Relaxed structures: amorphous Ge20Ag10Te40Se30

A learned potential made each cell by melting and quenching, and DFT then relaxed it at 0 K.

A cell of the glass, with its volume free (10 Ag, 20 Ge, 30 Se and 40 Te atoms), relaxed in r2SCAN+rVV10:
100
Lattice="14.5946 0 0 0 14.5946 0 0 0 14.5946" pbc="T T T"
Te 7.556 2.054 0.092
Te 0.703 3.884 0.249
Se 2.443 11.837 0.883
Se 6.179 13.092 0.877
Ge 5.48 0.744 1.044
Te 6.121 9.715 1.061
Te 11.072 11.263 1.193
Se 3.508 6.347 1.305
Se 0.506 0.654 1.586
Te 11.37 8.592 1.822
Ge 2.548 1.915 1.873
Se 13.373 4.727 1.941
Se 7.284 5.919 1.923
Ge 4.487 11.681 1.913
Ge 5.459 7.398 2.224
Te 9 2.501 2.424
Ag 11.672 0.025 2.587
Te 1.649 7.401 2.764
Ag 1.222 10.746 2.755
Te 13.097 12.216 2.791
Se 4.338 0.833 3.139
Ag 9.25 7.31 3.179
Te 7.913 10.601 3.239
Ge 0.526 5.103 3.556
Se 11.665 5.922 3.741
Se 2.238 3.424 3.753
Te 9.067 14.541 3.757
Ag 7.62 4.109 4.14
Te 12.957 1.926 4.336
Se 1.257 13.932 4.363
Te 4.847 11.761 4.591
Te 5.066 7.938 4.773
Se 0.862 10.251 5.232
Ge 12.099 11.703 5.243
Te 7.88 8.514 5.341
Te 5.306 4.971 5.365
Ag 2.304 8.061 5.398
Ag 6.677 13.818 5.433
Te 10.071 4.867 5.474
Te 9.511 11.953 5.465
Ge 2.325 12.076 5.487
Te 5.88 2 5.691
Ge 14.228 0.2 5.857
Te 14.124 5.654 5.918
Ge 11.296 2.641 6.235
Se 12.559 9.549 6.174
Te 9.676 0.719 6.956
Ge 7.153 6.108 6.97
Se 13.091 13.077 6.989
Te 3.101 0.446 7.347
Te 1.776 4.832 7.412
Te 10.253 9.349 7.372
Se 0.698 1.448 7.656
Se 2.576 12.588 7.827
Se 8.476 4.25 7.923
Te 2.812 7.35 7.989
Te 6.218 13.077 8.157
Te 6.828 2.197 8.297
Se 12.369 3.079 8.338
Se 10.767 7.104 8.521
Se 6.397 9.24 8.974
Ge 10.826 1.443 9.218
Te 5.601 6.674 9.193
Te 4.614 3.519 9.392
Se 8.426 13.194 9.469
Se 14.387 7.556 9.595
Ag 4.633 0.281 9.735
Ag 14.359 0.425 9.873
Ge 12.135 7.777 10.344
Te 11.894 13.891 10.34
Te 7.869 5.793 10.844
Te 2.329 10.505 10.837
Ge 0.834 12.748 10.933
Ge 0.202 9.176 11.274
Ge 6.576 9.759 11.317
Te 9.665 2.408 11.36
Se 13.831 4.647 11.446
Te 12.336 10.169 11.399
Ag 6.627 3.373 11.51
Ge 7.398 13.511 11.617
Te 3.102 5.289 11.672
Se 2.762 14.091 11.711
Se 5.681 11.89 11.927
Se 6.028 0.821 11.956
Te 1.199 1.516 12
Te 11.695 5.822 12.138
Te 8.994 9.4 12.222
Ge 10.649 0.258 12.447
Se 4.913 8.421 12.381
Ge 6.467 6.675 12.841
Ge 0.856 5.642 12.99
Se 9.138 13.203 13.226
Se 14.359 12.532 13.283
Se 4.956 4.833 13.453
Te 0.514 8.109 13.707
Ge 14.432 0.204 13.883
Ag 12.418 7.583 14.134
Se 3.718 1.773 14.388
Te 8.433 7.485 14.386
Te 12.046 1.153 14.484

A cell of the glass, with its volume free (10 Ag, 20 Ge, 30 Se and 40 Te atoms), relaxed in r2SCAN+rVV10:
100
Lattice="14.5479 0 0 0 14.5479 0 0 0 14.5479" pbc="T T T"
Ge 1.504 12.428 0.02
Se 7.659 3.129 0.102
Se 6.187 12.559 0.213
Se 3.813 3.04 0.407
Ge 0.218 4.265 0.491
Se 12.898 5.77 0.564
Te 2.79 10.194 0.578
Te 5.271 7.017 1.022
Se 10.621 1.185 1.333
Te 14.088 12.798 1.631
Te 8.724 6.683 2.081
Te 10.1 12.839 2.209
Te 8.332 2.038 2.323
Se 0.906 3.571 2.671
Se 9.337 10.455 2.84
Te 12.444 1.874 3.006
Se 12.76 8.534 3.02
Te 10.437 4.761 3.11
Te 3.482 13.344 3.057
Te 1.723 7.623 3.198
Te 4.218 5.729 3.348
Se 5.487 9.334 3.839
Ge 1.001 12.83 3.924
Te 4.175 1.51 3.952
Te 6.24 3.782 4.179
Ge 0.721 5.412 4.179
Ge 11.777 6.704 4.175
Ge 11.124 9.782 4.252
Te 9.144 14.172 4.497
Te 6.404 11.532 4.71
Te 0.724 0.72 5.145
Ge 11.283 1.008 5.203
Ag 0.249 10.82 5.415
Se 13.349 5.567 5.546
Se 10.22 7.969 5.517
Te 12.18 11.713 5.595
Ge 4.13 12.749 5.615
Te 7.635 5.696 5.713
Se 2.332 4.616 5.764
Ge 4.613 7.977 5.778
Te 1.811 8.623 5.929
Se 5.212 0.425 6.053
Se 10.353 2.988 6.24
Ag 1.709 13.081 6.736
Te 13.149 0.098 6.863
Ge 7.445 10.613 7.099
Se 5.232 9.518 7.678
Te 1.269 5.442 7.986
Te 14.497 2.979 8.115
Ge 7.058 4.891 8.094
Se 9.85 14.302 8.079
Ag 12.185 10.728 8.153
Te 11.514 6.297 8.295
Ag 3.822 11.68 8.266
Ge 9.874 2.15 8.419
Te 4.528 4.873 8.439
Te 6.451 12.848 8.408
Te 3.545 1.613 8.781
Te 13.347 8.369 8.824
Te 1.669 9.94 8.89
Se 7.674 2.792 9.056
Te 7.807 7.223 9.144
Te 2.225 13.697 9.333
Ge 12.804 4.324 9.518
Ag 4.92 7.485 9.452
Se 9.735 10.974 9.85
Se 12.851 12.898 9.926
Ge 10.5 13.228 10.115
Se 11.305 2.604 10.273
Te 7.282 11.364 10.651
Ag 1.972 5.253 10.906
Te 9.836 6.309 10.871
Te 2.596 8.225 10.856
Te 1.871 2.259 10.952
Se 13.927 5.208 11.386
Ag 13.323 7.85 11.497
Se 4.269 11.91 11.759
Se 4.462 4.939 11.932
Se 5.794 1.043 12.214
Se 0.801 12.068 12.3
Te 9.717 14.369 12.304
Ag 10.572 8.45 12.428
Ge 13.132 12.939 12.35
Se 7.728 5.832 12.542
Ge 3.965 2.608 12.578
Te 6.338 8.482 12.915
Ag 0.993 9.291 12.912
Te 12.471 0.845 13.121
Ge 4.735 13.746 13.231
Ag 8.443 12.056 13.317
Te 11.247 4.62 13.555
Te 11.529 11.297 13.591
Ge 4.995 10.675 13.724
Te 12.948 8.887 13.943
Se 8.51 9.405 13.881
Se 0.319 2.193 13.966
Ge 3.82 5.306 14.248
Se 1.556 6.081 14.19
Se 2.774 14.481 14.341
Ge 8.854 5.165 14.541

A cell of the glass, with its volume free (10 Ag, 20 Ge, 30 Se and 40 Te atoms), relaxed in r2SCAN+rVV10:
100
Lattice="14.4851 0 0 0 14.4851 0 0 0 14.4851" pbc="T T T"
Te 10.959 12.561 0.059
Ge 7.015 8.067 0.161
Se 0.319 14.265 0.353
Ge 3.999 12.748 0.74
Se 6.408 13.062 0.809
Se 3.487 10.465 0.937
Te 5.258 2.462 1.085
Te 11.339 6.382 1.263
Ge 13.286 1.329 1.452
Ag 14.012 5.543 1.47
Te 9.77 10.547 1.607
Te 7.918 1.981 1.73
Ag 0.865 10.571 1.717
Te 3.642 6.629 1.787
Ag 13.233 12.487 1.805
Te 10.938 0.412 2.237
Te 2.028 4.435 2.172
Te 2.438 14.162 2.416
Se 0.673 7.986 2.471
Se 6.855 8.2 2.489
Ge 6.491 10.674 2.809
Te 12.662 8.524 3.199
Te 9.625 5.66 3.389
Se 0.081 1.792 3.451
Se 10.884 2.704 3.701
Ge 6.889 1.324 4.016
Te 1.382 12.043 4.171
Se 13.295 12.333 4.343
Se 5.318 13.958 4.254
Ag 3.617 7.455 4.402
Se 9.592 7.945 4.46
Se 8.314 11.179 4.504
Se 5.738 3.281 4.745
Te 4.521 10.078 4.755
Ge 12.711 1.933 4.932
Se 13.14 6.709 4.993
Ge 7.147 12.937 5.506
Se 8.493 0.436 5.578
Se 1.132 9.411 5.923
Ag 4.263 1.278 6.113
Te 12.061 14.142 6.083
Ge 11.175 7.377 6.174
Te 3.028 5.529 6.335
Te 13.917 3.512 6.713
Ge 1.908 2.249 6.813
Ge 7.174 3.482 6.794
Ge 5.848 9.937 7.035
Se 10.265 5.392 7.206
Se 11.532 9.487 7.233
Te 0.568 14.207 7.222
Te 7.682 8.206 7.351
Ge 13.867 9.135 7.595
Se 10.65 1.626 7.743
Se 6.523 12.185 7.674
Te 3.238 13.175 7.656
Te 5.399 5.523 7.77
Ge 2.098 10.698 7.75
Te 5.951 1.473 8.336
Te 13.948 6.803 8.725
Ge 12.622 2.317 8.821
Te 3.985 9.214 8.821
Se 10.638 12.645 8.885
Ag 2.044 5.907 8.982
Se 0.099 10.907 9.028
Ge 4.576 3.449 9.26
Te 2.025 3.004 9.401
Ge 9.222 0.109 9.452
Ge 10.372 5.374 9.616
Ag 8.718 8.961 9.72
Te 14.053 0.32 9.817
Se 8.178 4.428 10.152
Se 12.185 3.977 10.448
Te 3.301 13.364 10.443
Ag 4.922 11.076 10.588
Te 9.58 11.341 10.812
Te 7.109 12.652 11.032
Se 6.332 7.932 11.133
Te 10.461 7.335 11.216
Te 13.383 8.043 11.238
Te 2.967 6.485 11.577
Te 4.945 3.922 11.829
Ge 6.917 5.728 11.799
Te 1.645 8.975 11.889
Te 10.076 0.765 11.969
Te 7.534 1.833 12.225
Se 13.943 11.958 12.204
Se 0.988 5.209 12.742
Se 13.163 14.118 12.812
Te 4.938 9.108 13.334
Se 3.604 14.144 13.274
Ag 6.851 11.247 13.366
Te 9.045 9.39 13.668
Ge 5.845 0.527 13.886
Se 12.504 8.821 13.857
Te 13.038 3.212 14.094
Te 2.071 3.316 14.113
Te 10.457 4.056 14.22
Se 7.374 5.718 14.151
Ge 13.479 10.888 14.341
Ag 0.802 8.203 14.384

A cell of the glass, with its volume free (10 Ag, 20 Ge, 30 Se and 40 Te atoms), relaxed in r2SCAN+rVV10:
100
Lattice="14.529 0 0 0 14.529 0 0 0 14.529" pbc="T T T"
Ge 11.137 8.492 0.142
Se 5.853 8.418 0.697
Te 12.833 6.637 0.811
Se 2.034 13.982 0.926
Te 1.557 9.955 1.025
Se 8.842 4.665 1.238
Ge 5.919 14.199 1.305
Te 11.384 3.529 1.507
Ag 4.467 10.53 1.488
Te 14.001 2.028 1.609
Ge 7.929 2.602 1.78
Se 1.495 5.487 1.806
Te 7.949 12.667 1.84
Te 10.11 1.041 1.897
Se 13.12 12.661 1.96
Ge 0.977 12.188 2.141
Te 10.066 9.295 2.299
Ag 7.35 9.958 2.295
Ag 14.347 8.332 2.42
Te 3.537 4.194 2.627
Ag 12.411 10.408 3.216
Te 4.468 0.612 3.257
Te 5.142 6.948 3.709
Te 6.335 2.642 3.983
Ge 0.191 2.802 4.042
Se 4.004 11.265 4.01
Ge 13.432 13.279 4.286
Se 1.189 12.504 4.519
Se 13.926 4.99 4.643
Te 8.574 5.086 4.733
Te 6.305 9.354 4.755
Te 2.836 7.539 5.034
Te 13.204 8.447 4.976
Te 2.622 3.081 5.052
Te 12.947 1.201 5.221
Te 5.573 12.951 5.19
Te 8.323 0.436 5.325
Se 11.731 12.017 5.426
Se 8.604 8.559 5.726
Te 9.869 2.891 5.795
Te 12.392 4.721 6.68
Te 10.164 13.583 6.831
Ge 7.384 5.545 7.01
Se 5.107 4.771 7.119
Te 0.242 9.41 7.073
Ge 3.641 6.653 7.334
Se 6.527 11.569 7.311
Ag 13.975 12.112 7.304
Ge 14.07 0.222 7.61
Se 2.53 11.97 7.732
Se 7.717 7.807 7.769
Se 4.777 0.484 7.916
Se 1.07 2.156 7.979
Ge 12.542 8.064 7.995
Se 10.942 9.917 8.27
Ge 4.766 12.681 8.366
Ge 13.573 3.255 8.62
Te 1.655 5.808 8.802
Se 4.461 8.348 8.846
Ge 8.346 4.35 8.908
Se 12.279 1.266 8.982
Se 8.267 2.007 9.017
Se 10.517 5.267 9.317
Te 12.409 11.582 9.595
Ge 2.177 11.68 10.062
Te 4.429 1.785 10.158
Ge 2.586 7.811 10.197
Se 6.577 5.099 10.362
Te 10.099 13.164 10.449
Se 1.001 9.619 10.499
Te 8.312 10.779 10.684
Ge 9.265 8.188 10.808
Te 4.665 11.686 10.817
Te 13.845 4.247 11.083
Te 12.845 7.609 11.26
Ag 2.09 0.856 11.364
Ag 13.604 1.419 11.386
Ge 8.163 1.972 11.366
Se 6.736 8.462 11.354
Te 0.51 13.133 11.424
Ge 11.313 5.191 11.706
Ag 4.793 14.279 11.943
Se 7.589 14.28 11.871
Te 3.366 4.097 11.975
Se 7.497 4.122 12.267
Se 10.31 2.249 12.432
Te 12.115 9.991 12.702
Te 2.776 7.735 12.837
Ag 0.187 6.637 13.239
Ag 0.257 10.8 13.211
Te 10.55 14.387 13.302
Se 4.511 5.922 13.397
Se 9.276 7.486 13.433
Se 13.023 0.111 13.557
Ge 7.371 9.048 13.597
Te 8.066 11.588 13.556
Te 2.409 2.324 13.827
Te 4.117 12.915 14.366
Te 6.313 1.854 14.47
Ge 0.481 4.071 14.515

A cell of the glass, with its volume free (10 Ag, 20 Ge, 30 Se and 40 Te atoms), relaxed in r2SCAN+rVV10:
100
Lattice="14.4493 0 0 0 14.4493 0 0 0 14.4493" pbc="T T T"
Ge 7.019 11.157 0.077
Te 11.947 11.278 0.546
Te 9.574 7.893 0.723
Te 3.152 0.494 0.845
Se 6.959 8.943 0.835
Te 1.602 5.405 1.048
Ge 13.033 13.576 1.161
Se 11.421 0.792 1.571
Se 11.962 6.684 1.733
Te 7.629 12.876 1.949
Ge 1.129 11.163 1.999
Te 5.089 1.889 2.29
Te 3.896 7.064 2.421
Se 0.216 9.003 2.487
Te 6.395 5.064 2.647
Te 10.143 11.493 2.638
Te 8.22 2.734 2.768
Ag 4.648 13.688 2.868
Ag 8.739 6.544 3.008
Te 3.588 11.166 2.985
Se 0.11 13.122 2.992
Se 13.869 3.004 3.074
Ge 0.691 4.999 3.495
Ge 10.225 14.287 3.511
Te 10.264 4.348 3.795
Te 7.859 8.903 4.275
Ge 10.507 8.149 4.496
Ag 3.43 8.779 4.513
Ag 3.668 2.073 4.699
Ge 14.099 9.15 4.794
Te 2.893 4.774 4.865
Te 13.543 6.514 5.042
Ge 2.039 12.084 5.139
Ge 13.935 2.112 5.262
Te 11.865 10.491 5.267
Te 6.058 13.353 5.256
Se 6.283 5.119 5.356
Te 12.181 0.13 5.642
Se 1.501 0.843 5.607
Ge 6.665 7.394 5.995
Te 6.275 1.676 6.116
Se 1.457 9.836 6.167
Te 9.518 1.221 6.255
Te 8.849 11.82 6.458
Te 10.002 3.98 6.591
Se 4.807 8.605 6.696
Te 10.558 7.061 6.952
Te 3.94 12.752 7.028
Te 13.904 3.84 7.322
Ge 2.161 4.517 7.443
Ag 6.775 10.308 7.59
Se 1.694 6.846 7.726
Ge 1.779 1.022 8.133
Te 8.052 7.637 8.183
Se 12.515 11.74 8.252
Se 1.312 13.026 8.393
Ge 10.166 12.01 8.653
Te 5.928 1.716 8.882
Se 13.968 1.796 8.856
Ag 3.366 2.953 9.08
Se 13.028 8.151 9.169
Te 9.834 0.037 9.608
Ge 5.515 7.96 9.59
Te 7.768 3.81 9.893
Ge 2.5 6.844 9.935
Te 6.009 11.616 9.898
Se 4.559 5.623 10.085
Se 9.989 10.102 10.059
Se 0.102 9.592 10.239
Se 11.546 4.731 10.378
Se 3.403 8.972 10.498
Ag 7.195 14.046 10.584
Ge 13.185 6.409 10.813
Te 13.034 11.62 10.829
Te 1.016 13.196 10.925
Te 9.385 6.286 11.014
Ge 7.85 10.321 11.126
Se 0.951 5.538 11.244
Se 3.666 0.076 11.339
Se 7.071 8.115 11.702
Te 3.381 2.578 11.882
Ag 9.241 2.625 11.888
Ag 6.178 3.046 12.162
Te 10.49 0.091 12.36
Te 12.788 1.594 12.532
Ag 4.939 6.145 12.641
Se 12.486 7.415 12.835
Se 8.806 11.37 13.01
Te 7.109 0.617 13.229
Ge 4.808 13.977 13.414
Ge 8.922 5.803 13.626
Se 4.824 11.607 13.665
Se 14.337 14.378 13.709
Te 1.274 8.397 13.776
Te 1.083 11.176 13.836
Se 10.424 4.002 14.069
Se 6.761 4.931 14.103
Se 14.155 3.958 14.314
Ge 12.362 5.485 14.252
Te 4.01 8.22 14.268

A cell of the glass, with its volume free (10 Ag, 20 Ge, 30 Se and 40 Te atoms), relaxed in r2SCAN+rVV10:
100
Lattice="14.4247 0 0 0 14.4247 0 0 0 14.4247" pbc="T T T"
Ag 6.512 7.937 0.176
Te 12.425 1.721 0.47
Te 12.031 7.794 0.525
Se 11.97 11.987 0.581
Se 8.003 12.525 1.059
Ag 13.964 10.355 1.254
Ag 5.365 13.152 1.298
Se 5.305 1.626 1.362
Ag 3.345 11.117 1.67
Te 10.059 2.839 1.769
Se 1.411 2.066 1.904
Te 4.242 4.924 2.235
Te 14.312 5.494 2.298
Se 10.424 6.887 2.351
Te 5.318 9.127 2.379
Ag 1.06 12.594 2.395
Te 2.057 7.199 2.509
Se 7.397 3.718 2.888
Ge 3.505 1.427 2.956
Te 13.057 13.722 3.025
Ge 12.551 7.233 3.472
Te 1.032 9.953 3.529
Te 3.533 13.246 3.53
Te 9.617 0.73 3.627
Ge 5.405 6.844 3.598
Se 12.847 3.096 4.053
Te 7.767 5.954 4.15
Te 9.716 10.088 4.064
Te 0.223 1.3 4.153
Ge 4.195 3.373 4.537
Te 12.795 9.781 4.645
Se 6.442 0.251 5.044
Ge 7.714 2.37 5.117
Ge 2.294 6.386 5.118
Te 7.258 9.213 5.173
Se 1.957 4.078 5.284
Se 10.173 4.132 5.552
Te 9.721 12.426 5.557
Ge 11.318 1.803 5.658
Se 4.452 7.051 5.839
Te 12.379 5.612 5.978
Te 12.598 12.487 6.142
Ag 5.947 4.352 6.212
Se 0.583 7.452 6.408
Se 3.091 1.073 6.686
Te 4.767 11.655 6.661
Ge 5.11 14.213 6.966
Se 1.068 12.32 7.106
Se 10.98 7.441 7.175
Se 13.698 1.344 7.352
Se 8.998 1.535 7.692
Se 7.53 8.779 7.707
Ge 1.215 0.16 7.93
Ge 9.272 3.853 7.871
Se 7.464 5.234 8.213
Ge 6.4 10.742 8.471
Ge 1.087 6.484 8.601
Ge 0.181 10.554 8.762
Te 12.057 11.699 8.819
Te 1.566 3.94 8.924
Te 4.343 4.232 8.94
Se 8.283 12.18 8.939
Se 5.531 0.693 9.145
Se 11.201 4.129 9.252
Ge 11.319 6.529 9.369
Se 2.759 7.966 9.416
Ag 12.486 14.41 9.356
Ge 7.411 14.046 10.128
Se 1.862 0.856 10.199
Te 13.668 7.307 10.262
Te 9.814 0.799 10.366
Ge 4.22 6.382 10.468
Se 1.312 11.779 10.571
Te 5.043 10.368 10.65
Te 6.284 7.916 11.069
Te 13.897 4.079 11.344
Te 9.803 7.418 11.303
Te 14.065 1.178 11.407
Ag 9.117 11.441 11.434
Te 11.431 9.931 11.493
Se 7.921 5.318 11.589
Ag 9.683 3.23 11.718
Se 5.951 2.396 12.118
Se 6.679 13.181 12.242
Se 10.352 13.685 12.531
Ge 1.361 10.852 12.727
Te 3.816 5.597 13.035
Te 11.822 4.006 13.32
Se 0.025 9.005 13.342
Te 3.759 13.449 13.284
Te 2.274 3.29 13.356
Ge 4.265 1.639 13.601
Ag 2.158 7.588 13.609
Te 3.688 9.975 13.607
Ge 8.341 14.167 13.697
Te 7.917 2.412 13.948
Te 8.048 5.751 14.144
Ge 10.972 10.089 14.106
Te 8.272 10.275 14.136
Te 1.023 13.146 14.08
